Relaxed crystal structures

Cs2SiS3 (C2/m), relaxed in r2SCAN+rVV10:
{"group": "C2/m", "cell": {"a": 13.579, "b": 7.123, "c": 9.831, "beta": 124.94}, "sites": [["Cs", "4i", 0.078, 0, 0.3569], ["Cs", "4i", 0.2981, 0, 0.1868], ["Si", "4i", 0.3881, 0, 0.8251], ["S", "4g", 0, 0.2733, 0], ["S", "4i", 0.2187, 0, 0.7796], ["S", "4i", 0.3918, 0, 0.6173]]}

CsAlS2 (C2/c), relaxed in r2SCAN+rVV10:
{"group": "C2/c", "cell": {"a": 7.403, "b": 12.198, "c": 5.772, "beta": 112.67}, "sites": [["Cs", "4e", 0, 0.3536, 0.25], ["Al", "4e", 0, 0.9973, 0.25], ["S", "8f", 0.1806, 0.0995, 0.0936]]}

CsBS2 (C2/c), relaxed in r2SCAN+rVV10:
{"group": "C2/c", "cell": {"a": 6.888, "b": 12.132, "c": 5.245, "beta": 112}, "sites": [["Cs", "4e", 0, 0.3536, 0.25], ["B", "4e", 0, 0.9995, 0.25], ["S", "8f", 0.1523, 0.0863, 0.0761]]}

Cs2Sn2S3 (I213), relaxed in r2SCAN+rVV10:
{"group": "I2_13", "cell": {"a": 10.327}, "sites": [["Cs", "8a", 0.2346, 0.2346, 0.2346], ["Sn", "8a", 0.0071, 0.0071, 0.0071], ["S", "12b", 0.9677, 0, 0.25]]}

CsAlS2 (I-42d), relaxed in r2SCAN+rVV10:
{"group": "I-42d", "cell": {"a": 7.151, "c": 8.73}, "sites": [["Cs", "4b", 0, 0, 0.5], ["Al", "4a", 0, 0, 0], ["S", "8d", 0.1193, 0.25, 0.125]]}
